Relaxed structures from a DFT study of an adlayer of Cp on Ru/Si-terminated CsCl-type RuSi(110)

They can include metastable forms and reference structures, such as a clean host or a free molecule. Learned potentials proposed many of the starting structures, and made any amorphous part.

A slab (C35H35Ru56Si56), relaxed in rev-vdW-DF2 with the first 56 atoms held:
182
Lattice="14.3579 0 0 -4.786 11.8446 0 0 0 25" pbc="T T F"
Si 3.59 0 6
Si 10.768 0 6
Ru 1.196 0.846 6
Ru 8.375 0.846 6
Si 5.982 1.692 6
Si 13.161 1.692 6
Ru 3.59 2.538 6
Ru 10.768 2.538 6
Si 1.196 3.384 6
Si 8.375 3.384 6
Ru -1.196 4.23 6
Ru 5.982 4.23 6
Si 3.59 5.076 6
Si 10.768 5.076 6
Ru 1.196 5.922 6
Ru 8.375 5.922 6
Si -1.196 6.768 6
Si 5.982 6.768 6
Ru 3.59 7.614 6
Ru 10.768 7.614 6
Si 1.197 8.46 6
Si 8.375 8.46 6
Ru -1.196 9.306 6
Ru 5.982 9.306 6
Si -3.59 10.152 6
Si 3.59 10.152 6
Ru 1.197 10.999 6
Ru 8.375 10.999 6
Si 0 0 8.072
Si 7.179 0 8.072
Ru 4.786 0.846 8.072
Ru 11.965 0.846 8.072
Si 2.393 1.692 8.072
Si 9.572 1.692 8.072
Ru 0 2.538 8.072
Ru 7.179 2.538 8.072
Si 4.786 3.384 8.072
Si 11.965 3.384 8.072
Ru 2.393 4.23 8.072
Ru 9.572 4.23 8.072
Si 0 5.076 8.072
Si 7.179 5.076 8.072
Ru -2.393 5.922 8.072
Ru 4.786 5.922 8.072
Si 2.393 6.768 8.072
Si 9.572 6.768 8.072
Ru 0 7.614 8.072
Ru 7.179 7.614 8.072
Si -2.393 8.46 8.072
Si 4.786 8.46 8.072
Ru 2.393 9.306 8.072
Ru 9.572 9.306 8.072
Si 0 10.152 8.072
Si 7.179 10.152 8.072
Ru -2.393 10.999 8.072
Ru 4.786 10.999 8.072
Ru 1.214 0.846 10.131
Ru 8.414 0.794 10.115
Si 5.972 1.691 10.149
Ru 3.619 2.516 10.128
Ru 10.787 2.491 10.124
Si 8.38 3.401 10.122
Ru -1.201 4.226 10.12
Ru 5.947 4.297 10.113
Ru 1.223 5.9 10.113
Ru 8.345 5.971 10.101
Ru 3.568 7.641 10.116
Ru 10.782 7.603 10.115
Ru -1.204 9.316 10.119
Ru 5.966 9.313 10.114
Ru 1.183 11.005 10.12
Ru 8.367 10.995 10.117
Si 10.78 0.001 10.222
Si 13.192 1.671 10.239
Si 1.191 3.39 10.233
Si 3.591 5.084 10.197
Si 10.781 5.084 10.162
Si -1.164 6.741 10.224
Si 5.982 6.779 10.213
Si 1.181 8.44 10.185
Si 8.376 8.464 10.188
Si -3.612 10.174 10.23
Si 3.59 10.15 10.198
Si -1.21 11.829 10.233
Ru 7.161 2.554 12.023
Si 2.443 1.599 12.142
Si 12.001 3.363 12.113
Ru 9.566 4.263 12.056
Si -2.365 8.377 12.134
Si 7.224 10.123 12.121
Si -0.033 10.197 12.149
Si 2.434 11.831 12.104
Si 4.793 3.397 12.176
Ru 2.446 4.173 12.223
Ru 4.766 6.027 12.237
Si 2.391 6.736 12.181
Si 9.542 6.783 12.163
Ru 0.034 7.609 12.173
Ru 7.121 7.641 12.24
Si 4.727 8.518 12.152
Ru 2.321 9.299 12.23
Ru 9.59 9.279 12.228
Ru 11.938 0.815 12.275
Ru 4.844 0.854 12.284
Si 9.49 1.8 12.32
Ru 0.059 2.562 12.275
Ru 11.919 5.914 12.258
Ru -2.429 10.907 12.282
Ru 4.838 10.976 12.272
Si 7.226 4.997 12.389
Si -0.047 5.168 12.609
Si 14.277 0.076 12.689
C 9.174 0.096 14.325
C 9.554 1.543 14.258
C 6.993 5.321 14.298
C 5.491 5.413 14.344
C 7.448 6.756 14.331
C 10.414 9.043 14.339
H 6.332 0.191 14.4
C 11.519 0.206 14.424
C 11.051 1.537 14.356
C 1.156 2.52 14.395
C 2.335 3.403 14.366
C 1.87 4.739 14.392
H 12.411 4.665 14.422
C 5.098 6.768 14.38
C 6.319 7.606 14.377
H -0.268 8.335 14.419
C -2.695 9.835 14.369
C 9.322 9.94 14.408
H 1.447 10.319 14.437
C 5.559 11.148 14.403
C -3.034 11.205 14.439
C -0.015 3.301 14.457
H 9.845 4.105 14.475
C 0.371 4.756 14.452
C 11.671 5.464 14.51
C 1.803 9.283 14.456
C -4.529 11.355 14.508
C 5.456 0.831 14.556
H 6.595 2.785 14.587
H 11.586 2.405 14.734
H 3.311 3.061 14.709
H 4.881 4.595 14.72
H 2.458 5.585 14.744
H 8.425 7.021 14.73
H 10.397 8.008 14.665
H -1.756 9.426 14.741
H 3.427 11.627 14.729
H 2.438 0.098 14.849
H 1.22 1.516 14.785
H 4.152 7.136 14.773
C 0.755 8.309 14.812
H 6.336 8.601 14.814
H 8.341 9.646 14.782
H 9.008 2.226 14.92
H -0.929 2.942 14.927
C 10.355 4.958 14.936
H 5.588 10.171 14.876
H 7.655 11.772 14.919
C 5.821 2.17 15.046
H 7.471 4.646 15.019
H -0.074 5.366 15.24
H 14.255 0.082 15.38
C 2.867 9.04 15.419
C -2.343 6.469 15.514
H -1.418 7.035 15.541
H 3.778 9.623 15.502
C 4.534 0.312 15.562
H -0.6 11.127 15.603
C 1.188 7.567 15.899
C 9.961 5.622 16.075
C 5.11 2.441 16.189
C 2.492 8.019 16.268
C 10.997 6.555 16.436
H 0.633 6.796 16.428
C 4.312 1.281 16.511
H 9.041 5.459 16.637
H 5.154 3.357 16.78
H 3.076 7.632 17.103
H 10.973 7.216 17.303
H 3.678 1.182 17.393

A slab (C40H40Ru56Si56), relaxed in rev-vdW-DF2 with the first 56 atoms held:
192
Lattice="14.3579 0 0 -4.786 11.8446 0 0 0 25" pbc="T T F"
Si 3.59 0 6
Si 10.768 0 6
Ru 1.196 0.846 6
Ru 8.375 0.846 6
Si 5.982 1.692 6
Si 13.161 1.692 6
Ru 3.59 2.538 6
Ru 10.768 2.538 6
Si 1.196 3.384 6
Si 8.375 3.384 6
Ru -1.196 4.23 6
Ru 5.982 4.23 6
Si 3.59 5.076 6
Si 10.768 5.076 6
Ru 1.196 5.922 6
Ru 8.375 5.922 6
Si -1.196 6.768 6
Si 5.982 6.768 6
Ru 3.59 7.614 6
Ru 10.768 7.614 6
Si 1.197 8.46 6
Si 8.375 8.46 6
Ru -1.196 9.306 6
Ru 5.982 9.306 6
Si -3.59 10.152 6
Si 3.59 10.152 6
Ru 1.197 10.999 6
Ru 8.375 10.999 6
Si 0 0 8.072
Si 7.179 0 8.072
Ru 4.786 0.846 8.072
Ru 11.965 0.846 8.072
Si 2.393 1.692 8.072
Si 9.572 1.692 8.072
Ru 0 2.538 8.072
Ru 7.179 2.538 8.072
Si 4.786 3.384 8.072
Si 11.965 3.384 8.072
Ru 2.393 4.23 8.072
Ru 9.572 4.23 8.072
Si 0 5.076 8.072
Si 7.179 5.076 8.072
Ru -2.393 5.922 8.072
Ru 4.786 5.922 8.072
Si 2.393 6.768 8.072
Si 9.572 6.768 8.072
Ru 0 7.614 8.072
Ru 7.179 7.614 8.072
Si -2.393 8.46 8.072
Si 4.786 8.46 8.072
Ru 2.393 9.306 8.072
Ru 9.572 9.306 8.072
Si 0 10.152 8.072
Si 7.179 10.152 8.072
Ru -2.393 10.999 8.072
Ru 4.786 10.999 8.072
Ru 8.411 0.843 10.109
Ru 1.21 0.887 10.084
Ru 1.166 5.928 10.097
Ru 8.341 5.942 10.101
Ru 3.581 7.626 10.113
Ru 10.77 7.619 10.09
Ru -1.197 9.285 10.089
Ru 5.95 9.319 10.11
Ru 1.242 10.963 10.076
Ru 8.427 10.961 10.087
Si -1.202 11.827 10.139
Si 5.998 1.683 10.17
Si 13.192 1.671 10.173
Ru 3.585 2.616 10.15
Ru 10.766 2.609 10.158
Si 8.38 3.4 10.245
Ru -1.177 4.194 10.166
Ru 6.001 4.207 10.163
Si 3.604 5.081 10.233
Si 10.764 5.073 10.23
Si -1.202 6.767 10.186
Si 5.982 6.789 10.205
Si 1.168 8.48 10.205
Si 8.352 8.495 10.219
Si -3.583 10.148 10.167
Si 3.585 10.146 10.235
Si 5.995 11.822 10.174
Si 1.211 3.396 10.25
Ru 4.776 0.786 12.056
Ru 11.987 0.784 12.076
Si 9.633 1.708 12.123
Si 2.376 6.794 12.065
Si 9.557 6.796 12.059
Ru -2.415 11.002 12.095
Si 2.324 11.787 12.127
Si 2.454 1.678 12.171
Ru 7.233 2.43 12.242
Si -0.009 5.06 12.192
Si 7.156 5.079 12.197
Ru 4.788 5.973 12.224
Ru 11.94 5.953 12.206
Ru -0.023 7.621 12.213
Ru 7.176 7.697 12.229
Si -2.392 8.476 12.172
Si 4.787 8.502 12.207
Si 9.561 11.779 12.169
Ru 0.078 2.426 12.257
Si 12.107 3.228 12.316
Ru 2.357 4.397 12.271
Ru 9.499 4.398 12.275
Ru 2.334 9.231 12.273
Ru 9.598 9.215 12.256
Ru 4.761 11.038 12.268
Si 4.898 3.234 12.362
Si -0.084 10.22 12.559
Si 7.076 10.237 12.63
C 4.611 3.627 14.216
C 11.769 3.583 14.161
C -1.995 4.957 14.232
H 8.298 1.761 14.317
C 3.146 3.835 14.341
C 10.306 3.796 14.307
C 5.201 5.005 14.275
H 3.669 11.628 14.315
H 1.124 1.669 14.424
C 2.885 5.215 14.429
C 10.052 5.173 14.424
C 11.332 5.908 14.372
C 4.162 5.955 14.389
C 0.563 7.537 14.403
C 7.98 7.582 14.398
C 1.844 8.26 14.43
C 9.249 8.342 14.399
C -0.465 8.5 14.429
C 6.926 8.505 14.447
C 8.945 9.717 14.433
C 1.586 9.643 14.468
C 0.115 9.866 14.463
C 7.47 9.895 14.468
C 0.155 2.177 14.59
C 7.308 2.174 14.56
H -0.988 5.1 14.609
C 4.659 11.205 14.56
H 6.157 0.231 14.737
H 6.206 5.164 14.656
H 7.86 6.557 14.727
H -1.49 8.301 14.734
H 3.768 0.766 14.833
H 12.191 2.832 14.833
H 2.509 3.064 14.764
H 9.663 3.051 14.764
H 0.431 6.518 14.757
H 4.307 6.93 14.849
H 2.754 7.806 14.795
H 10.185 7.943 14.764
H 5.925 8.274 14.791
H -2.496 10.342 14.813
H 9.641 10.468 14.8
H 5.027 2.882 14.898
H 1.995 5.641 14.876
H 9.186 5.576 14.93
H 11.492 6.862 14.866
H 2.278 10.36 14.896
H 13.339 0.279 14.973
H 10.491 1.33 15.021
C 6.454 1.163 15.202
H 3.983 9.144 15.241
H -0.304 10.574 15.186
H 7.062 10.591 15.205
C 13.621 1.267 15.314
H 0.875 4.213 15.311
C 10.182 0.35 15.368
C 2.984 0.513 15.545
C 0.263 3.339 15.492
H 8.017 4.128 15.493
C 4.496 10.066 15.485
C 7.413 3.231 15.578
C -2.569 11.139 15.554
C 6.104 1.578 16.463
C 13.264 1.829 16.519
C -0.476 3.125 16.623
C 5.586 11.704 16.633
C 2.645 1.25 16.703
C 6.706 2.868 16.696
C 5.031 10.373 16.704
C -3.352 11.138 16.709
H 3.06 2.214 16.994
H -4.029 10.351 17.037
H 5.472 1.036 17.164
H 12.646 1.366 17.284
C 1.707 0.504 17.425
H 10.829 0.387 17.468
H -0.569 3.804 17.471
H 6.625 3.444 17.617
H 5.033 9.734 17.587
H 1.281 0.774 18.39

A slab (C40H40Ru56Si56), relaxed in rev-vdW-DF2 with the first 56 atoms held:
192
Lattice="14.3579 0 0 -4.786 11.8446 0 0 0 25" pbc="T T F"
Si 3.59 0 6
Si 10.768 0 6
Ru 1.196 0.846 6
Ru 8.375 0.846 6
Si 5.982 1.692 6
Si 13.161 1.692 6
Ru 3.59 2.538 6
Ru 10.768 2.538 6
Si 1.196 3.384 6
Si 8.375 3.384 6
Ru -1.196 4.23 6
Ru 5.982 4.23 6
Si 3.59 5.076 6
Si 10.768 5.076 6
Ru 1.196 5.922 6
Ru 8.375 5.922 6
Si -1.196 6.768 6
Si 5.982 6.768 6
Ru 3.59 7.614 6
Ru 10.768 7.614 6
Si 1.197 8.46 6
Si 8.375 8.46 6
Ru -1.196 9.306 6
Ru 5.982 9.306 6
Si -3.59 10.152 6
Si 3.59 10.152 6
Ru 1.197 10.999 6
Ru 8.375 10.999 6
Si 0 0 8.072
Si 7.179 0 8.072
Ru 4.786 0.846 8.072
Ru 11.965 0.846 8.072
Si 2.393 1.692 8.072
Si 9.572 1.692 8.072
Ru 0 2.538 8.072
Ru 7.179 2.538 8.072
Si 4.786 3.384 8.072
Si 11.965 3.384 8.072
Ru 2.393 4.23 8.072
Ru 9.572 4.23 8.072
Si 0 5.076 8.072
Si 7.179 5.076 8.072
Ru -2.393 5.922 8.072
Ru 4.786 5.922 8.072
Si 2.393 6.768 8.072
Si 9.572 6.768 8.072
Ru 0 7.614 8.072
Ru 7.179 7.614 8.072
Si -2.393 8.46 8.072
Si 4.786 8.46 8.072
Ru 2.393 9.306 8.072
Ru 9.572 9.306 8.072
Si 0 10.152 8.072
Si 7.179 10.152 8.072
Ru -2.393 10.999 8.072
Ru 4.786 10.999 8.072
Ru 1.224 0.814 10.123
Ru 8.383 0.855 10.107
Ru 3.565 2.572 10.095
Ru 6.003 4.236 10.114
Ru 1.169 5.927 10.112
Ru 8.351 5.955 10.097
Ru 3.583 7.587 10.112
Ru 10.789 7.623 10.111
Ru -1.199 9.299 10.132
Ru 5.941 9.311 10.095
Ru 1.205 10.988 10.067
Ru 8.417 10.956 10.088
Si 3.584 0.006 10.178
Si 5.967 1.72 10.178
Si 13.18 1.658 10.181
Ru 10.755 2.601 10.167
Si 1.2 3.371 10.231
Si 8.364 3.411 10.237
Ru -1.181 4.19 10.155
Si 3.605 5.056 10.225
Si 10.76 5.07 10.229
Si -1.193 6.759 10.229
Si 5.965 6.772 10.205
Si 1.191 8.458 10.176
Si 8.343 8.489 10.213
Si 3.583 10.143 10.19
Si 5.998 11.82 10.184
Si -3.593 10.138 10.251
Ru 4.795 0.847 12.087
Ru 11.986 0.765 12.089
Si 9.587 1.691 12.121
Si 2.343 6.799 12.137
Si 9.555 6.787 12.063
Ru 2.368 9.312 12.133
Si 0.011 10.175 12.131
Si 2.356 11.825 12.121
Si 2.469 1.708 12.183
Ru 0.05 2.418 12.235
Ru 7.169 2.48 12.24
Ru 2.378 4.304 12.227
Si -0.005 5.056 12.197
Si 7.114 5.059 12.204
Ru 4.759 5.923 12.234
Ru 11.943 5.91 12.218
Ru 7.142 7.673 12.217
Si -2.412 8.451 12.21
Si 4.791 8.503 12.178
Ru 4.746 11.028 12.241
Si 9.573 11.763 12.18
Si 12.085 3.22 12.3
Ru 9.471 4.397 12.266
Ru 0.024 7.631 12.258
Ru 9.552 9.21 12.267
Ru -2.333 11.006 12.28
Si 4.862 3.305 12.649
Si 7.055 10.221 12.661
C 11.678 3.482 14.151
C 12.303 4.836 14.229
H 8.195 1.726 14.296
C 10.225 3.73 14.294
H 1.042 1.683 14.367
C 2.981 3.93 14.409
C 10.004 5.114 14.424
C 4.964 5.211 14.433
C 2.627 5.295 14.364
C 11.301 5.816 14.379
C 3.865 6.098 14.377
C 7.89 7.497 14.387
C 9.16 8.247 14.418
C 6.838 8.424 14.444
H -0.812 8.673 14.418
H 3.494 11.623 14.364
C 0.051 2.139 14.549
C 7.199 2.129 14.537
C 4.464 3.796 14.459
C 8.865 9.62 14.474
C 7.389 9.81 14.499
H -0.699 10.646 14.474
C -1.744 10.987 14.544
C 4.502 11.188 14.494
H -1.029 4.949 14.553
C 0.058 8.027 14.565
H 1.646 9.662 14.552
H 6.108 0.131 14.735
H 13.291 0.177 14.742
H 9.559 2.997 14.739
H 1.671 5.717 14.674
H 7.77 6.462 14.682
H 3.865 7.131 14.715
H 3.597 1.319 14.823
H 12.09 2.713 14.809
H 2.336 3.149 14.798
H 5.941 5.471 14.834
H 10.095 7.829 14.763
H 5.83 8.19 14.769
H 9.575 10.352 14.847
H 9.147 5.532 14.935
H 11.488 6.778 14.852
C 1.286 8.723 14.986
H 3.73 9.126 14.976
H 10.378 1.249 15.127
C 2.978 0.49 15.152
C 6.351 1.101 15.168
C 13.544 1.133 15.184
H 6.975 10.495 15.245
H 4.854 3.157 15.255
C 4.295 9.984 15.322
C 10.038 0.253 15.388
H -2.657 9.075 15.368
H 0.693 4.132 15.472
H 7.878 4.094 15.463
C -2.541 10.153 15.454
C 0.124 3.213 15.556
C 7.296 3.182 15.557
C -0.149 7.018 15.598
H -1.036 6.412 15.726
C 1.777 8.126 16.129
C 2.198 0.446 16.276
C 6.006 1.507 16.433
C 13.169 1.562 16.433
C 0.877 7.081 16.514
C -3.047 10.934 16.459
C 4.805 10.186 16.572
C 5.392 11.507 16.614
C 6.603 2.798 16.677
C -0.606 2.86 16.662
H 2.656 8.43 16.692
H 1.957 1.285 16.929
H 5.394 0.945 17.138
H 12.553 1.012 17.141
H -3.678 10.595 17.281
H 0.967 6.471 17.413
H 4.766 9.491 17.412
H 10.625 0.115 17.499
H 6.518 3.365 17.604
H -0.721 3.453 17.57

A slab (C40H40Ru56Si56), relaxed in rev-vdW-DF2 with the first 56 atoms held:
192
Lattice="14.3579 0 0 -4.786 11.8446 0 0 0 25" pbc="T T F"
Si 3.59 0 6
Si 10.768 0 6
Ru 1.196 0.846 6
Ru 8.375 0.846 6
Si 5.982 1.692 6
Si 13.161 1.692 6
Ru 3.59 2.538 6
Ru 10.768 2.538 6
Si 1.196 3.384 6
Si 8.375 3.384 6
Ru -1.196 4.23 6
Ru 5.982 4.23 6
Si 3.59 5.076 6
Si 10.768 5.076 6
Ru 1.196 5.922 6
Ru 8.375 5.922 6
Si -1.196 6.768 6
Si 5.982 6.768 6
Ru 3.59 7.614 6
Ru 10.768 7.614 6
Si 1.197 8.46 6
Si 8.375 8.46 6
Ru -1.196 9.306 6
Ru 5.982 9.306 6
Si -3.59 10.152 6
Si 3.59 10.152 6
Ru 1.197 10.999 6
Ru 8.375 10.999 6
Si 0 0 8.072
Si 7.179 0 8.072
Ru 4.786 0.846 8.072
Ru 11.965 0.846 8.072
Si 2.393 1.692 8.072
Si 9.572 1.692 8.072
Ru 0 2.538 8.072
Ru 7.179 2.538 8.072
Si 4.786 3.384 8.072
Si 11.965 3.384 8.072
Ru 2.393 4.23 8.072
Ru 9.572 4.23 8.072
Si 0 5.076 8.072
Si 7.179 5.076 8.072
Ru -2.393 5.922 8.072
Ru 4.786 5.922 8.072
Si 2.393 6.768 8.072
Si 9.572 6.768 8.072
Ru 0 7.614 8.072
Ru 7.179 7.614 8.072
Si -2.393 8.46 8.072
Si 4.786 8.46 8.072
Ru 2.393 9.306 8.072
Ru 9.572 9.306 8.072
Si 0 10.152 8.072
Si 7.179 10.152 8.072
Ru -2.393 10.999 8.072
Ru 4.786 10.999 8.072
Ru 1.225 0.817 10.122
Ru 8.385 0.859 10.107
Ru 3.567 2.574 10.094
Ru 6.005 4.238 10.115
Ru 1.172 5.93 10.113
Ru 8.354 5.957 10.097
Ru 3.585 7.591 10.111
Ru 10.791 7.626 10.11
Ru -1.196 9.302 10.131
Ru 5.944 9.314 10.096
Ru 1.208 10.99 10.067
Ru 8.419 10.957 10.09
Si 3.587 0.01 10.177
Si 5.971 1.724 10.178
Si 13.183 1.661 10.181
Ru 10.757 2.604 10.165
Si 1.204 3.374 10.231
Si 8.368 3.414 10.238
Ru -1.177 4.192 10.153
Si 3.609 5.059 10.225
Si 10.765 5.073 10.227
Si -1.188 6.764 10.227
Si 5.969 6.776 10.205
Si 1.195 8.462 10.177
Si 8.347 8.492 10.213
Si -3.59 10.142 10.25
Si 3.586 10.146 10.19
Si 6.001 11.824 10.183
Ru 11.99 0.772 12.088
Ru 4.8 0.854 12.085
Si 9.592 1.696 12.12
Si 2.347 6.804 12.137
Si 9.559 6.791 12.062
Ru 2.372 9.318 12.135
Si 0.014 10.181 12.13
Si 2.357 11.831 12.127
Si 2.471 1.713 12.184
Ru 0.054 2.424 12.236
Ru 7.176 2.487 12.242
Ru 2.384 4.308 12.227
Si 0 5.06 12.195
Si 7.12 5.065 12.205
Ru 4.763 5.931 12.233
Ru 11.951 5.916 12.214
Ru 7.15 7.677 12.219
Si -2.407 8.456 12.209
Si 4.795 8.508 12.178
Ru 4.751 11.034 12.238
Si 9.577 11.769 12.181
Si 12.087 3.228 12.302
Ru 9.481 4.403 12.266
Ru 0.028 7.636 12.259
Ru 9.559 9.215 12.268
Ru -2.327 11.015 12.276
Si 4.871 3.314 12.651
Si 7.06 10.228 12.654
C 11.688 3.499 14.154
C 12.318 4.852 14.225
H 8.21 1.761 14.298
C 10.236 3.753 14.299
H 1.048 1.697 14.367
C 2.992 3.94 14.411
C 10.021 5.139 14.423
C 4.971 5.229 14.43
C 2.633 5.304 14.363
C 11.32 5.837 14.374
C 3.869 6.112 14.374
C 7.896 7.511 14.39
C 9.166 8.261 14.42
C 6.844 8.438 14.442
H -0.827 8.672 14.426
H 3.505 11.655 14.359
C 0.058 2.155 14.546
C 7.215 2.165 14.541
C 4.476 3.812 14.46
H -1.014 4.962 14.547
C 8.87 9.634 14.471
H 1.63 9.687 14.55
C 7.395 9.824 14.493
H -0.696 10.629 14.474
C -1.727 11.012 14.535
C 4.511 11.214 14.489
C 0.053 8.038 14.571
H 9.569 3.025 14.749
H 1.677 5.724 14.671
H 7.776 6.477 14.689
H 3.865 7.146 14.711
H 6.138 0.166 14.785
H 13.293 0.198 14.76
H 3.699 1.325 14.776
H 12.099 2.732 14.814
H 2.352 3.155 14.798
H 5.946 5.494 14.831
H 11.511 6.799 14.843
H 10.101 7.844 14.767
H 5.835 8.206 14.769
H 9.58 10.369 14.842
H 9.166 5.563 14.931
C 1.278 8.746 14.986
H 3.732 9.16 14.988
C 3.046 0.528 15.118
H 10.4 1.275 15.101
C 6.383 1.143 15.201
C 13.554 1.156 15.195
H 6.98 10.511 15.237
H 4.868 3.178 15.259
C 4.302 10.018 15.326
C 10.056 0.282 15.371
H 0.708 4.155 15.45
H 7.886 4.153 15.423
H -2.708 9.151 15.393
C 0.139 3.237 15.545
C 7.317 3.237 15.543
C -2.555 10.227 15.458
C -0.138 7.025 15.603
H -1.018 6.41 15.737
C 1.781 8.151 16.125
C 2.263 0.535 16.24
C 13.19 1.593 16.445
C -3.034 11.046 16.447
C 6.054 1.567 16.464
C 0.894 7.097 16.513
C 4.819 10.226 16.572
C 5.414 11.545 16.601
C -0.582 2.893 16.66
C 6.643 2.867 16.679
H 2.661 8.463 16.683
H 2.053 1.391 16.88
H 5.458 1.011 17.187
H 12.581 1.05 17.162
H -3.678 10.745 17.274
H 0.995 6.487 17.411
H 4.781 9.538 17.417
H 10.654 0.157 17.48
H 6.565 3.449 17.596
H -0.687 3.492 17.564

A slab (C40H40Ru56Si56), relaxed in rev-vdW-DF2 with the first 56 atoms held:
192
Lattice="14.3579 0 0 -4.786 11.8446 0 0 0 25" pbc="T T F"
Si 3.59 0 6
Si 10.768 0 6
Ru 1.196 0.846 6
Ru 8.375 0.846 6
Si 5.982 1.692 6
Si 13.161 1.692 6
Ru 3.59 2.538 6
Ru 10.768 2.538 6
Si 1.196 3.384 6
Si 8.375 3.384 6
Ru -1.196 4.23 6
Ru 5.982 4.23 6
Si 3.59 5.076 6
Si 10.768 5.076 6
Ru 1.196 5.922 6
Ru 8.375 5.922 6
Si -1.196 6.768 6
Si 5.982 6.768 6
Ru 3.59 7.614 6
Ru 10.768 7.614 6
Si 1.197 8.46 6
Si 8.375 8.46 6
Ru -1.196 9.306 6
Ru 5.982 9.306 6
Si -3.59 10.152 6
Si 3.59 10.152 6
Ru 1.197 10.999 6
Ru 8.375 10.999 6
Si 0 0 8.072
Si 7.179 0 8.072
Ru 4.786 0.846 8.072
Ru 11.965 0.846 8.072
Si 2.393 1.692 8.072
Si 9.572 1.692 8.072
Ru 0 2.538 8.072
Ru 7.179 2.538 8.072
Si 4.786 3.384 8.072
Si 11.965 3.384 8.072
Ru 2.393 4.23 8.072
Ru 9.572 4.23 8.072
Si 0 5.076 8.072
Si 7.179 5.076 8.072
Ru -2.393 5.922 8.072
Ru 4.786 5.922 8.072
Si 2.393 6.768 8.072
Si 9.572 6.768 8.072
Ru 0 7.614 8.072
Ru 7.179 7.614 8.072
Si -2.393 8.46 8.072
Si 4.786 8.46 8.072
Ru 2.393 9.306 8.072
Ru 9.572 9.306 8.072
Si 0 10.152 8.072
Si 7.179 10.152 8.072
Ru -2.393 10.999 8.072
Ru 4.786 10.999 8.072
Ru 1.201 0.843 10.127
Ru 8.385 0.821 10.113
Ru 3.573 2.592 10.149
Ru 10.748 2.56 10.097
Ru -1.169 4.216 10.104
Ru 1.178 5.942 10.094
Ru 8.364 5.921 10.102
Ru 3.596 7.643 10.108
Ru 10.775 7.611 10.119
Ru -1.225 9.314 10.119
Ru 5.983 9.316 10.131
Ru 1.217 10.956 10.087
Ru 8.4 10.974 10.115
Si 3.582 0.01 10.171
Si 10.776 0.015 10.174
Si 5.992 1.693 10.174
Si 13.146 1.692 10.205
Si 1.198 3.391 10.235
Si 8.374 3.382 10.223
Ru 5.986 4.212 10.161
Si 10.787 5.049 10.211
Si 3.597 5.075 10.23
Si -1.214 6.757 10.208
Si 5.993 6.773 10.208
Si 1.178 8.47 10.175
Si 8.386 8.47 10.197
Si 3.583 10.147 10.231
Si -3.593 10.148 10.25
Si 2.359 6.792 12.046
Ru 4.815 0.817 12.076
Ru 11.96 0.826 12.132
Si 9.641 1.714 12.141
Si 9.567 6.787 12.114
Si 2.425 1.711 12.183
Ru 7.223 2.451 12.233
Ru 9.563 4.298 12.216
Si -0.05 5.017 12.179
Si 7.174 5.07 12.189
Ru 11.957 5.879 12.217
Ru 4.756 5.998 12.222
Ru 7.237 7.607 12.207
Ru -0.024 7.659 12.193
Si -2.414 8.475 12.243
Si 4.763 8.486 12.191
Ru 2.3 9.271 12.233
Ru 9.558 9.265 12.233
Si -0.02 10.156 12.162
Si 7.105 10.184 12.199
Si -4.758 11.819 12.199
Si 2.37 11.807 12.15
Ru 0.006 2.473 12.252
Ru 2.339 4.371 12.254
Ru 4.777 10.991 12.25
Ru -2.346 11.054 12.254
Si 4.904 3.273 12.412
Si 12.069 3.296 12.637
C 7.576 9.153 14.051
H 8.3 1.73 14.32
C 4.572 3.712 14.255
C 5.144 5.098 14.297
C 9.805 5.198 14.331
C 11.022 6.037 14.337
H 0.52 6.62 14.342
H 6.929 10.025 14.287
H 1.072 1.798 14.377
C 10.197 3.846 14.4
C 3.099 3.908 14.36
C 12.141 5.182 14.416
C 2.825 5.286 14.425
C 4.089 6.037 14.384
C 0.454 7.706 14.434
H 2.661 8.104 14.385
H -0.898 10.636 14.426
C 0.082 2.276 14.522
C 11.677 3.756 14.454
C 7.076 7.873 14.547
C 1.672 8.534 14.541
C 4.709 11.131 14.544
C -1.867 11.152 14.477
H 3.741 11.646 14.502
C 7.298 2.107 14.571
H 8.841 5.596 14.626
H 11.005 7.08 14.641
H 6.017 7.671 14.646
C 8.947 9.302 14.553
H 6.21 0.109 14.677
H 3.818 1.367 14.723
H 6.151 5.281 14.666
H 9.399 10.281 14.697
H 9.574 3.051 14.795
H 2.455 3.151 14.795
H -1.249 5.478 14.812
H 4.184 7.025 14.833
H 10.858 1.084 14.88
H 1.934 5.726 14.864
H 13.416 0.308 15.002
H 4.997 3.007 14.974
C 3.082 0.652 15.07
C 6.433 1.067 15.146
C 10.577 0.071 15.164
H 12.084 3.111 15.235
H 0.712 4.369 15.156
H 3.924 9.117 15.223
C 13.653 1.32 15.32
H -3.029 9.423 15.297
C 4.659 9.902 15.344
C 0.208 3.447 15.413
C -0.466 8.238 15.39
C -2.765 10.467 15.398
C 8.023 7.422 15.515
C 9.124 8.261 15.517
C 1.419 9.514 15.529
C 7.335 3.149 15.606
H 7.922 4.06 15.568
H -1.445 7.817 15.609
H 2.125 10.266 15.873
C 0.119 9.329 16.036
C 2.342 0.731 16.22
H 7.86 6.586 16.197
H 9.969 8.173 16.199
C 6.325 11.195 16.208
C 5.606 9.957 16.332
C 6.002 1.462 16.389
C -3.114 11.312 16.419
C 13.409 1.852 16.561
C -0.382 3.179 16.616
C 6.571 2.755 16.677
H -0.357 9.944 16.798
H 2.258 1.596 16.88
H 7.147 11.497 16.852
H 5.336 0.903 17.044
H 5.802 9.192 17.083
H -3.768 11.076 17.259
H 12.903 1.366 17.394
H -0.433 3.851 17.473
H 6.424 3.316 17.599
